Relaxed structures from a DFT study of the reaction S (adatom) + Si (top layer) → S (top layer) + Si (adatom) (incorporation of an adatom) on clean Si(001)-2×1

They can include metastable forms and reference structures, such as a clean host or a free molecule. Learned potentials proposed many of the starting structures, and made any amorphous part.

A slab (H32SSi112), relaxed in r2SCAN+rVV10 with the first 64 atoms held:
145
Lattice="15.3748 0 0 0 15.3748 0 0 0 22.5" pbc="T T F"
H 1.922 0.789 6
H 5.766 0.789 6
H 9.609 0.789 6
H 13.453 0.789 6
H 1.922 3.055 6
H 5.766 3.055 6
H 9.609 3.055 6
H 13.453 3.055 6
H 1.922 4.633 6
H 5.766 4.633 6
H 9.609 4.633 6
H 13.453 4.633 6
H 1.922 6.899 6
H 5.766 6.899 6
H 9.609 6.899 6
H 13.453 6.899 6
H 1.922 8.476 6
H 5.766 8.476 6
H 9.609 8.476 6
H 13.453 8.476 6
H 1.922 10.742 6
H 5.766 10.742 6
H 9.609 10.742 6
H 13.453 10.742 6
H 1.922 12.32 6
H 5.766 12.32 6
H 9.609 12.32 6
H 13.453 12.32 6
H 1.922 14.586 6
H 5.766 14.586 6
H 9.609 14.586 6
H 13.453 14.586 6
Si 1.922 1.922 6.968
Si 5.766 1.922 6.968
Si 9.609 1.922 6.968
Si 13.453 1.922 6.968
Si 1.922 5.766 6.968
Si 5.766 5.766 6.968
Si 9.609 5.766 6.968
Si 13.453 5.766 6.968
Si 1.922 9.609 6.968
Si 5.766 9.609 6.968
Si 9.609 9.609 6.968
Si 13.453 9.609 6.968
Si 1.922 13.453 6.968
Si 5.766 13.453 6.968
Si 9.609 13.453 6.968
Si 13.453 13.453 6.968
Si 0 1.922 8.327
Si 3.844 1.922 8.327
Si 7.687 1.922 8.327
Si 11.531 1.922 8.327
Si 0 5.766 8.327
Si 3.844 5.766 8.327
Si 7.687 5.766 8.327
Si 11.531 5.766 8.327
Si 0 9.609 8.327
Si 3.844 9.609 8.327
Si 7.687 9.609 8.327
Si 11.531 9.609 8.327
Si 0 13.453 8.327
Si 3.844 13.453 8.327
Si 7.687 13.453 8.327
Si 11.531 13.453 8.327
Si 3.902 0.003 9.677
Si 7.669 0.003 9.68
Si 11.591 0.001 9.682
Si 15.358 0.001 9.682
Si 3.862 3.844 9.688
Si 7.626 3.844 9.685
Si 11.545 3.844 9.687
Si 15.311 3.844 9.682
Si 3.903 7.684 9.677
Si 7.669 7.684 9.68
Si 11.591 7.686 9.681
Si 15.357 7.686 9.682
Si 3.863 11.531 9.688
Si 7.643 11.531 9.691
Si 11.548 11.531 9.69
Si 15.309 11.531 9.685
Si 1.951 0.001 10.938
Si 9.632 0.003 10.936
Si 1.891 3.843 10.941
Si 9.578 3.843 10.949
Si 1.951 7.686 10.938
Si 9.633 7.684 10.936
Si 1.891 11.531 10.941
Si 9.592 11.531 10.971
Si 5.788 0.012 11.129
Si 13.482 0.002 11.136
Si 5.741 3.843 11.147
Si 13.425 3.844 11.141
Si 5.789 7.675 11.129
Si 13.482 7.686 11.136
Si 5.749 11.531 11.139
Si 13.425 11.531 11.15
Si 1.925 1.921 12.267
Si 9.617 1.919 12.272
Si 1.924 5.766 12.266
Si 9.617 5.768 12.271
Si 1.922 9.607 12.266
Si 9.646 9.59 12.277
Si 1.922 13.454 12.265
Si 9.646 13.471 12.276
Si 13.456 1.921 12.546
Si 13.456 5.766 12.547
Si 5.744 9.594 12.53
Si 5.744 13.468 12.529
Si 5.77 1.921 12.557
Si 5.77 5.766 12.558
Si 13.452 9.597 12.551
Si 13.452 13.465 12.551
Si 3.738 1.816 13.806
Si 11.434 1.817 13.808
Si 0.108 2.026 13.801
Si 7.802 2.043 13.815
Si 7.803 5.644 13.814
Si 0.108 5.66 13.8
Si 3.737 5.872 13.805
Si 11.434 5.871 13.808
Si 3.732 9.497 13.803
Si 11.43 9.484 13.807
Si 7.775 9.581 13.767
Si 0.106 9.713 13.799
Si 0.106 13.348 13.799
Si 7.775 13.48 13.765
Si 3.732 13.567 13.803
Si 11.43 13.578 13.807
Si 0.995 -0.001 14.538
Si 2.848 3.844 14.538
Si 10.552 3.844 14.537
Si 0.994 7.688 14.538
Si 2.857 11.532 14.533
Si 8.748 0.061 14.563
Si 8.75 7.627 14.564
Si 8.545 11.531 14.799
Si 10.851 11.531 14.805
Si 3.219 0.003 15.268
Si 10.959 0.011 15.29
Si 0.624 3.843 15.257
Si 8.328 3.844 15.273
Si 3.218 7.685 15.267
Si 10.961 7.677 15.291
Si 0.634 11.531 15.252
S 9.659 11.531 16.639

A slab (H32SSi112), relaxed in r2SCAN+rVV10 with the first 64 atoms held:
145
Lattice="15.3748 0 0 0 15.3748 0 0 0 22.5" pbc="T T F"
H 1.922 0.789 6
H 5.766 0.789 6
H 9.609 0.789 6
H 13.453 0.789 6
H 1.922 3.055 6
H 5.766 3.055 6
H 9.609 3.055 6
H 13.453 3.055 6
H 1.922 4.633 6
H 5.766 4.633 6
H 9.609 4.633 6
H 13.453 4.633 6
H 1.922 6.899 6
H 5.766 6.899 6
H 9.609 6.899 6
H 13.453 6.899 6
H 1.922 8.476 6
H 5.766 8.476 6
H 9.609 8.476 6
H 13.453 8.476 6
H 1.922 10.742 6
H 5.766 10.742 6
H 9.609 10.742 6
H 13.453 10.742 6
H 1.922 12.32 6
H 5.766 12.32 6
H 9.609 12.32 6
H 13.453 12.32 6
H 1.922 14.586 6
H 5.766 14.586 6
H 9.609 14.586 6
H 13.453 14.586 6
Si 1.922 1.922 6.968
Si 5.766 1.922 6.968
Si 9.609 1.922 6.968
Si 13.453 1.922 6.968
Si 1.922 5.766 6.968
Si 5.766 5.766 6.968
Si 9.609 5.766 6.968
Si 13.453 5.766 6.968
Si 1.922 9.609 6.968
Si 5.766 9.609 6.968
Si 9.609 9.609 6.968
Si 13.453 9.609 6.968
Si 1.922 13.453 6.968
Si 5.766 13.453 6.968
Si 9.609 13.453 6.968
Si 13.453 13.453 6.968
Si 0 1.922 8.327
Si 3.844 1.922 8.327
Si 7.687 1.922 8.327
Si 11.531 1.922 8.327
Si 0 5.766 8.327
Si 3.844 5.766 8.327
Si 7.687 5.766 8.327
Si 11.531 5.766 8.327
Si 0 9.609 8.327
Si 3.844 9.609 8.327
Si 7.687 9.609 8.327
Si 11.531 9.609 8.327
Si 0 13.453 8.327
Si 3.844 13.453 8.327
Si 7.687 13.453 8.327
Si 11.531 13.453 8.327
Si 7.626 -0.001 9.682
Si 3.91 3.844 9.685
Si 7.67 3.844 9.69
Si 11.575 3.844 9.691
Si 15.356 3.844 9.687
Si 3.862 7.689 9.683
Si 7.626 7.689 9.682
Si 11.549 7.691 9.679
Si 15.317 7.69 9.677
Si 3.908 11.531 9.682
Si 7.672 11.531 9.688
Si 11.593 11.531 9.684
Si 15.358 11.531 9.687
Si 3.862 15.373 9.683
Si 11.549 15.371 9.679
Si 15.317 15.372 9.676
Si 1.893 -0.002 10.938
Si 1.953 3.845 10.94
Si 1.893 7.689 10.939
Si 9.585 7.69 10.936
Si 1.954 11.531 10.94
Si 9.642 11.531 10.948
Si 9.585 15.372 10.937
Si 9.626 3.844 10.971
Si 13.47 3.845 11.138
Si 5.736 7.69 11.138
Si 13.43 7.699 11.127
Si 5.793 11.532 11.143
Si 13.478 11.531 11.145
Si 5.737 15.372 11.139
Si 13.43 15.364 11.126
Si 5.794 3.843 11.151
Si 1.921 1.92 12.264
Si 9.572 1.903 12.276
Si 1.923 5.768 12.266
Si 9.572 5.784 12.277
Si 1.919 9.609 12.267
Si 9.604 9.607 12.27
Si 1.917 13.453 12.267
Si 9.603 13.455 12.271
Si 13.475 1.907 12.527
Si 13.475 5.781 12.529
Si 5.767 1.909 12.553
Si 5.766 5.778 12.551
Si 5.762 9.61 12.55
Si 13.45 9.608 12.555
Si 5.763 13.452 12.552
Si 13.45 13.454 12.552
Si 0.111 1.808 13.802
Si 7.79 1.795 13.808
Si 11.444 1.896 13.764
Si 3.736 2.027 13.799
Si 3.738 5.662 13.8
Si 11.443 5.794 13.766
Si 0.112 5.879 13.802
Si 7.788 5.89 13.807
Si 0.105 9.499 13.804
Si 7.787 9.506 13.808
Si 3.733 9.718 13.804
Si 11.42 9.729 13.813
Si 3.732 13.347 13.803
Si 11.421 13.332 13.812
Si 0.103 13.561 13.804
Si 7.788 13.556 13.81
Si 2.845 0.001 14.535
Si 0.988 3.843 14.531
Si 2.85 7.688 14.539
Si 0.983 11.531 14.539
Si 8.682 11.531 14.533
Si 10.47 7.748 14.564
Si 10.476 15.314 14.562
Si 8.367 3.843 14.805
Si 10.674 3.844 14.798
Si 3.211 3.844 15.254
Si 0.626 7.689 15.269
Si 8.257 7.699 15.289
Si 3.207 11.533 15.26
Si 10.905 11.531 15.275
Si 0.622 15.372 15.269
Si 8.266 15.363 15.291
S 9.561 3.844 16.639

A slab (H32SSi112), relaxed in r2SCAN+rVV10 with the first 64 atoms held:
145
Lattice="15.3748 0 0 0 15.3748 0 0 0 22.5" pbc="T T F"
H 1.922 0.789 6
H 5.766 0.789 6
H 9.609 0.789 6
H 13.453 0.789 6
H 1.922 3.055 6
H 5.766 3.055 6
H 9.609 3.055 6
H 13.453 3.055 6
H 1.922 4.633 6
H 5.766 4.633 6
H 9.609 4.633 6
H 13.453 4.633 6
H 1.922 6.899 6
H 5.766 6.899 6
H 9.609 6.899 6
H 13.453 6.899 6
H 1.922 8.476 6
H 5.766 8.476 6
H 9.609 8.476 6
H 13.453 8.476 6
H 1.922 10.742 6
H 5.766 10.742 6
H 9.609 10.742 6
H 13.453 10.742 6
H 1.922 12.32 6
H 5.766 12.32 6
H 9.609 12.32 6
H 13.453 12.32 6
H 1.922 14.586 6
H 5.766 14.586 6
H 9.609 14.586 6
H 13.453 14.586 6
Si 1.922 1.922 6.968
Si 5.766 1.922 6.968
Si 9.609 1.922 6.968
Si 13.453 1.922 6.968
Si 1.922 5.766 6.968
Si 5.766 5.766 6.968
Si 9.609 5.766 6.968
Si 13.453 5.766 6.968
Si 1.922 9.609 6.968
Si 5.766 9.609 6.968
Si 9.609 9.609 6.968
Si 13.453 9.609 6.968
Si 1.922 13.453 6.968
Si 5.766 13.453 6.968
Si 9.609 13.453 6.968
Si 13.453 13.453 6.968
Si 0 1.922 8.327
Si 3.844 1.922 8.327
Si 7.687 1.922 8.327
Si 11.531 1.922 8.327
Si 0 5.766 8.327
Si 3.844 5.766 8.327
Si 7.687 5.766 8.327
Si 11.531 5.766 8.327
Si 0 9.609 8.327
Si 3.844 9.609 8.327
Si 7.687 9.609 8.327
Si 11.531 9.609 8.327
Si 0 13.453 8.327
Si 3.844 13.453 8.327
Si 7.687 13.453 8.327
Si 11.531 13.453 8.327
Si 3.905 -0.001 9.686
Si 15.349 0.002 9.685
Si 3.867 3.849 9.7
Si 7.624 3.849 9.698
Si 15.301 3.846 9.685
Si 11.514 3.853 9.714
Si 3.896 7.676 9.663
Si 7.677 7.682 9.682
Si 11.621 7.671 9.663
Si 15.369 7.684 9.681
Si 3.854 11.54 9.67
Si 7.63 11.536 9.671
Si 15.323 11.536 9.676
Si 11.584 11.551 9.658
Si 7.67 15.361 9.703
Si 11.562 15.361 9.712
Si 1.945 0.007 10.938
Si 1.884 3.847 10.94
Si 9.672 7.604 10.903
Si 1.959 7.685 10.941
Si 1.898 11.53 10.94
Si 9.617 11.555 10.878
Si 9.544 3.874 11.013
Si 9.61 15.321 11.024
Si 13.47 0.015 11.145
Si 13.412 3.859 11.148
Si 5.77 7.65 11.102
Si 13.499 7.678 11.129
Si 13.444 11.543 11.13
Si 5.728 11.552 11.108
Si 5.79 0.004 11.156
Si 5.748 3.869 11.174
Si 9.747 9.594 12.052
Si 1.913 1.926 12.27
Si 9.572 1.909 12.296
Si 1.916 5.766 12.272
Si 1.946 9.609 12.268
Si 1.915 13.457 12.257
Si 9.55 5.798 12.401
Si 5.706 9.595 12.424
Si 9.561 13.341 12.388
Si 13.502 9.613 12.506
Si 13.472 13.465 12.547
Si 5.756 1.932 12.562
Si 13.441 1.938 12.557
Si 5.795 5.797 12.612
Si 13.436 5.778 12.567
Si 5.741 13.447 12.563
Si 7.851 9.568 13.326
Si 11.468 9.504 13.698
Si 3.725 1.825 13.806
Si 11.398 1.898 13.793
Si 0.097 2.039 13.809
Si 7.765 2.055 13.841
Si 0.099 5.664 13.806
Si 3.734 5.885 13.805
Si 3.763 9.499 13.809
Si 0.127 9.716 13.79
Si 0.117 13.349 13.805
Si 3.715 13.57 13.799
Si 11.43 5.955 13.86
Si 7.695 13.305 13.942
Si 11.474 13.587 13.857
Si 7.775 5.884 13.995
Si 0.989 0.011 14.539
Si 2.851 3.858 14.544
Si 0.998 7.687 14.538
Si 2.861 11.527 14.528
Si 10.701 11.52 14.508
Si 8.617 0.003 14.589
Si 10.522 3.941 14.552
Si 8.551 8.042 14.933
Si 8.38 11.176 14.892
Si 10.852 0.055 15.195
Si 8.312 3.908 15.248
Si 3.211 0.008 15.267
Si 0.626 3.852 15.264
Si 3.221 7.691 15.27
Si 10.933 7.805 15.281
Si 0.638 11.526 15.257
S 8.012 9.689 16.476

A slab (H32SSi112), relaxed in r2SCAN+rVV10 with the first 64 atoms held:
145
Lattice="15.3748 0 0 0 15.3748 0 0 0 22.5" pbc="T T F"
H 1.922 0.789 6
H 5.766 0.789 6
H 9.609 0.789 6
H 13.453 0.789 6
H 1.922 3.055 6
H 5.766 3.055 6
H 9.609 3.055 6
H 13.453 3.055 6
H 1.922 4.633 6
H 5.766 4.633 6
H 9.609 4.633 6
H 13.453 4.633 6
H 1.922 6.899 6
H 5.766 6.899 6
H 9.609 6.899 6
H 13.453 6.899 6
H 1.922 8.476 6
H 5.766 8.476 6
H 9.609 8.476 6
H 13.453 8.476 6
H 1.922 10.742 6
H 5.766 10.742 6
H 9.609 10.742 6
H 13.453 10.742 6
H 1.922 12.32 6
H 5.766 12.32 6
H 9.609 12.32 6
H 13.453 12.32 6
H 1.922 14.586 6
H 5.766 14.586 6
H 9.609 14.586 6
H 13.453 14.586 6
Si 1.922 1.922 6.968
Si 5.766 1.922 6.968
Si 9.609 1.922 6.968
Si 13.453 1.922 6.968
Si 1.922 5.766 6.968
Si 5.766 5.766 6.968
Si 9.609 5.766 6.968
Si 13.453 5.766 6.968
Si 1.922 9.609 6.968
Si 5.766 9.609 6.968
Si 9.609 9.609 6.968
Si 13.453 9.609 6.968
Si 1.922 13.453 6.968
Si 5.766 13.453 6.968
Si 9.609 13.453 6.968
Si 13.453 13.453 6.968
Si 0 1.922 8.327
Si 3.844 1.922 8.327
Si 7.687 1.922 8.327
Si 11.531 1.922 8.327
Si 0 5.766 8.327
Si 3.844 5.766 8.327
Si 7.687 5.766 8.327
Si 11.531 5.766 8.327
Si 0 9.609 8.327
Si 3.844 9.609 8.327
Si 7.687 9.609 8.327
Si 11.531 9.609 8.327
Si 0 13.453 8.327
Si 3.844 13.453 8.327
Si 7.687 13.453 8.327
Si 11.531 13.453 8.327
Si 3.906 3.844 9.687
Si 15.35 3.842 9.683
Si 7.669 3.857 9.704
Si 11.56 3.858 9.712
Si 3.854 7.678 9.67
Si 7.629 7.683 9.671
Si 11.583 7.667 9.658
Si 15.324 7.683 9.676
Si 3.897 11.543 9.664
Si 7.676 11.537 9.683
Si 11.62 11.547 9.662
Si 15.371 11.534 9.68
Si 3.868 15.369 9.701
Si 7.624 15.37 9.699
Si 11.513 15.365 9.712
Si 15.301 15.372 9.683
Si 1.945 3.838 10.937
Si 1.898 7.688 10.941
Si 9.616 7.662 10.877
Si 1.96 11.534 10.941
Si 9.671 11.614 10.903
Si 1.884 15.372 10.938
Si 9.609 3.896 11.025
Si 9.545 15.343 11.014
Si 13.47 3.831 11.142
Si 5.727 7.666 11.109
Si 13.444 7.676 11.129
Si 13.499 11.538 11.126
Si 5.77 11.57 11.105
Si 13.411 15.359 11.144
Si 5.791 3.838 11.159
Si 5.748 15.35 11.178
Si 9.746 9.624 12.052
Si 1.908 1.919 12.267
Si 9.573 1.933 12.296
Si 1.914 5.762 12.258
Si 1.946 9.61 12.268
Si 1.915 13.454 12.272
Si 9.56 5.876 12.388
Si 5.705 9.623 12.426
Si 9.552 13.419 12.402
Si 13.472 5.754 12.545
Si 13.502 9.605 12.506
Si 5.756 1.911 12.569
Si 13.44 1.908 12.551
Si 5.741 5.771 12.565
Si 5.795 13.424 12.617
Si 13.436 13.439 12.56
Si 7.85 9.649 13.327
Si 11.469 9.714 13.697
Si 0.092 1.806 13.805
Si 7.769 1.785 13.846
Si 3.718 2.02 13.805
Si 11.401 1.95 13.79
Si 3.714 5.65 13.8
Si 0.115 5.87 13.805
Si 0.127 9.502 13.79
Si 3.762 9.722 13.811
Si 3.731 13.341 13.807
Si 0.095 13.552 13.802
Si 11.475 5.633 13.856
Si 7.695 5.911 13.944
Si 11.435 13.26 13.857
Si 7.779 13.334 13.998
Si 0.982 3.832 14.539
Si 2.861 7.693 14.529
Si 10.7 7.699 14.507
Si 0.995 11.531 14.537
Si 2.832 15.364 14.541
Si 8.623 3.84 14.588
Si 10.545 15.278 14.556
Si 8.379 8.041 14.893
Si 8.554 11.175 14.932
Si 10.857 3.791 15.195
Si 8.334 15.307 15.247
Si 3.204 3.836 15.266
Si 0.637 7.693 15.257
Si 10.936 11.412 15.28
Si 3.218 11.532 15.27
Si 0.607 15.366 15.264
S 8.016 9.529 16.477

A slab (H32SSi112), relaxed in r2SCAN+rVV10 with the first 64 atoms held:
145
Lattice="15.3748 0 0 0 15.3748 0 0 0 22.5" pbc="T T F"
H 1.922 0.789 6
H 5.766 0.789 6
H 9.609 0.789 6
H 13.453 0.789 6
H 1.922 3.055 6
H 5.766 3.055 6
H 9.609 3.055 6
H 13.453 3.055 6
H 1.922 4.633 6
H 5.766 4.633 6
H 9.609 4.633 6
H 13.453 4.633 6
H 1.922 6.899 6
H 5.766 6.899 6
H 9.609 6.899 6
H 13.453 6.899 6
H 1.922 8.476 6
H 5.766 8.476 6
H 9.609 8.476 6
H 13.453 8.476 6
H 1.922 10.742 6
H 5.766 10.742 6
H 9.609 10.742 6
H 13.453 10.742 6
H 1.922 12.32 6
H 5.766 12.32 6
H 9.609 12.32 6
H 13.453 12.32 6
H 1.922 14.586 6
H 5.766 14.586 6
H 9.609 14.586 6
H 13.453 14.586 6
Si 1.922 1.922 6.968
Si 5.766 1.922 6.968
Si 9.609 1.922 6.968
Si 13.453 1.922 6.968
Si 1.922 5.766 6.968
Si 5.766 5.766 6.968
Si 9.609 5.766 6.968
Si 13.453 5.766 6.968
Si 1.922 9.609 6.968
Si 5.766 9.609 6.968
Si 9.609 9.609 6.968
Si 13.453 9.609 6.968
Si 1.922 13.453 6.968
Si 5.766 13.453 6.968
Si 9.609 13.453 6.968
Si 13.453 13.453 6.968
Si 0 1.922 8.327
Si 3.844 1.922 8.327
Si 7.687 1.922 8.327
Si 11.531 1.922 8.327
Si 0 5.766 8.327
Si 3.844 5.766 8.327
Si 7.687 5.766 8.327
Si 11.531 5.766 8.327
Si 0 9.609 8.327
Si 3.844 9.609 8.327
Si 7.687 9.609 8.327
Si 11.531 9.609 8.327
Si 0 13.453 8.327
Si 3.844 13.453 8.327
Si 7.687 13.453 8.327
Si 11.531 13.453 8.327
Si 3.855 0.001 9.684
Si 7.621 0.005 9.678
Si 11.54 0 9.682
Si 15.298 0.003 9.674
Si 3.899 3.842 9.68
Si 7.662 3.846 9.684
Si 11.579 3.842 9.678
Si 15.332 3.831 9.668
Si 3.862 7.691 9.689
Si 7.62 7.692 9.687
Si 11.549 7.689 9.686
Si 15.324 7.697 9.696
Si 0.023 11.513 9.712
Si 3.909 11.529 9.687
Si 7.694 11.538 9.674
Si 11.611 11.53 9.681
Si 9.572 0.003 10.939
Si 1.922 3.777 10.903
Si 9.628 3.853 10.942
Si 9.577 7.69 10.942
Si 9.657 11.538 10.94
Si 1.875 15.346 10.924
Si 1.907 7.666 10.969
Si 1.995 11.439 11.015
Si 5.736 0.03 11.134
Si 13.462 3.833 11.129
Si 5.785 3.869 11.141
Si 13.427 7.689 11.144
Si 13.499 11.524 11.143
Si 5.817 11.576 11.109
Si 13.414 15.372 11.135
Si 5.731 7.716 11.153
Si 1.878 5.689 12.189
Si 1.907 13.422 12.239
Si 1.903 1.881 12.277
Si 9.597 1.928 12.261
Si 9.589 5.772 12.277
Si 9.625 9.615 12.264
Si 9.609 13.459 12.271
Si 1.995 9.505 12.437
Si 13.436 1.917 12.544
Si 13.429 5.751 12.527
Si 5.805 9.682 12.518
Si 5.776 13.49 12.532
Si 13.446 13.452 12.541
Si 5.754 1.95 12.551
Si 5.745 5.79 12.556
Si 13.47 9.608 12.564
Si 3.654 5.604 13.685
Si 0.086 5.828 13.748
Si 3.722 13.478 13.732
Si 0.077 1.787 13.811
Si 7.786 1.837 13.797
Si 11.41 2.033 13.795
Si 3.73 2.091 13.818
Si 11.415 5.658 13.801
Si 7.77 5.897 13.821
Si 7.811 9.53 13.793
Si 11.436 9.72 13.805
Si 11.425 13.35 13.806
Si 0.098 13.55 13.78
Si 7.791 13.583 13.808
Si 0.106 9.476 13.866
Si 3.901 9.921 13.937
Si 10.532 0.004 14.535
Si 2.82 0.091 14.504
Si 0.977 3.809 14.518
Si 8.668 3.868 14.538
Si 10.542 7.692 14.532
Si 0.988 11.541 14.534
Si 8.687 11.557 14.537
Si 2.799 7.492 14.726
Si 8.309 0.023 15.262
Si 10.893 3.846 15.26
Si 3.194 3.882 15.276
Si 0.533 7.604 15.291
Si 8.315 7.716 15.261
Si 10.91 11.537 15.265
Si 3.203 11.749 15.254
Si 0.605 15.354 15.272
S 4.364 8.571 15.622

A slab (H32SSi112), relaxed in r2SCAN+rVV10 with the first 64 atoms held:
145
Lattice="15.3748 0 0 0 15.3748 0 0 0 22.5" pbc="T T F"
H 1.922 0.789 6
H 5.766 0.789 6
H 9.609 0.789 6
H 13.453 0.789 6
H 1.922 3.055 6
H 5.766 3.055 6
H 9.609 3.055 6
H 13.453 3.055 6
H 1.922 4.633 6
H 5.766 4.633 6
H 9.609 4.633 6
H 13.453 4.633 6
H 1.922 6.899 6
H 5.766 6.899 6
H 9.609 6.899 6
H 13.453 6.899 6
H 1.922 8.476 6
H 5.766 8.476 6
H 9.609 8.476 6
H 13.453 8.476 6
H 1.922 10.742 6
H 5.766 10.742 6
H 9.609 10.742 6
H 13.453 10.742 6
H 1.922 12.32 6
H 5.766 12.32 6
H 9.609 12.32 6
H 13.453 12.32 6
H 1.922 14.586 6
H 5.766 14.586 6
H 9.609 14.586 6
H 13.453 14.586 6
Si 1.922 1.922 6.968
Si 5.766 1.922 6.968
Si 9.609 1.922 6.968
Si 13.453 1.922 6.968
Si 1.922 5.766 6.968
Si 5.766 5.766 6.968
Si 9.609 5.766 6.968
Si 13.453 5.766 6.968
Si 1.922 9.609 6.968
Si 5.766 9.609 6.968
Si 9.609 9.609 6.968
Si 13.453 9.609 6.968
Si 1.922 13.453 6.968
Si 5.766 13.453 6.968
Si 9.609 13.453 6.968
Si 13.453 13.453 6.968
Si 0 1.922 8.327
Si 3.844 1.922 8.327
Si 7.687 1.922 8.327
Si 11.531 1.922 8.327
Si 0 5.766 8.327
Si 3.844 5.766 8.327
Si 7.687 5.766 8.327
Si 11.531 5.766 8.327
Si 0 9.609 8.327
Si 3.844 9.609 8.327
Si 7.687 9.609 8.327
Si 11.531 9.609 8.327
Si 0 13.453 8.327
Si 3.844 13.453 8.327
Si 7.687 13.453 8.327
Si 11.531 13.453 8.327
Si 3.909 0 9.679
Si 11.599 -0.001 9.682
Si 15.363 0.004 9.685
Si 3.852 3.842 9.681
Si 7.614 3.841 9.678
Si 11.539 3.842 9.682
Si 15.305 3.846 9.68
Si 3.901 7.689 9.68
Si 7.65 7.686 9.68
Si 11.572 7.689 9.685
Si 15.357 7.688 9.683
Si 3.883 11.53 9.689
Si 7.66 11.522 9.709
Si 11.547 11.534 9.687
Si 15.337 11.542 9.668
Si 7.678 15.37 9.691
Si 1.957 0.005 10.94
Si 1.882 3.845 10.938
Si 9.569 3.803 10.933
Si 9.61 7.637 10.941
Si 1.948 7.69 10.943
Si 1.909 11.534 10.937
Si 9.619 11.464 11.009
Si 9.653 15.336 10.95
Si 13.485 0.031 11.14
Si 5.723 3.84 11.134
Si 13.415 3.864 11.137
Si 5.776 7.691 11.144
Si 13.468 7.705 11.124
Si 13.448 11.586 11.099
Si 5.792 15.37 11.138
Si 5.76 11.52 11.157
Si 9.511 5.716 12.249
Si 1.914 1.926 12.27
Si 9.601 1.888 12.266
Si 1.9 5.765 12.266
Si 9.55 9.491 12.336
Si 1.927 9.615 12.268
Si 9.615 13.421 12.312
Si 1.925 13.456 12.261
Si 5.752 1.917 12.539
Si 5.741 5.758 12.533
Si 13.445 5.796 12.543
Si 13.517 9.667 12.468
Si 13.459 13.49 12.547
Si 13.445 1.954 12.555
Si 5.786 9.602 12.576
Si 5.766 13.455 12.551
Si 11.372 5.81 13.736
Si 11.498 9.86 13.668
Si 3.731 1.822 13.804
Si 11.409 1.875 13.8
Si 7.776 2.005 13.788
Si 0.098 2.051 13.81
Si 0.09 5.673 13.807
Si 7.747 5.737 13.79
Si 3.72 5.877 13.792
Si 3.742 9.508 13.803
Si 0.111 9.749 13.803
Si 7.776 13.34 13.834
Si 0.113 13.366 13.795
Si 3.736 13.564 13.801
Si 7.798 9.6 13.871
Si 11.465 13.728 13.856
Si 10.428 11.788 14.445
Si 0.989 0.022 14.536
Si 10.413 3.848 14.504
Si 2.841 3.852 14.536
Si 0.971 7.708 14.53
Si 2.846 11.536 14.533
Si 8.674 15.37 14.54
Si 10.284 7.578 14.841
Si 8.213 3.859 15.212
Si 8.039 7.616 15.198
Si 3.211 0.007 15.259
Si 10.895 0.116 15.307
Si 0.616 3.861 15.271
Si 3.194 7.693 15.25
Si 8.265 11.506 15.28
Si 0.621 11.557 15.269
S 11.613 9.002 15.681
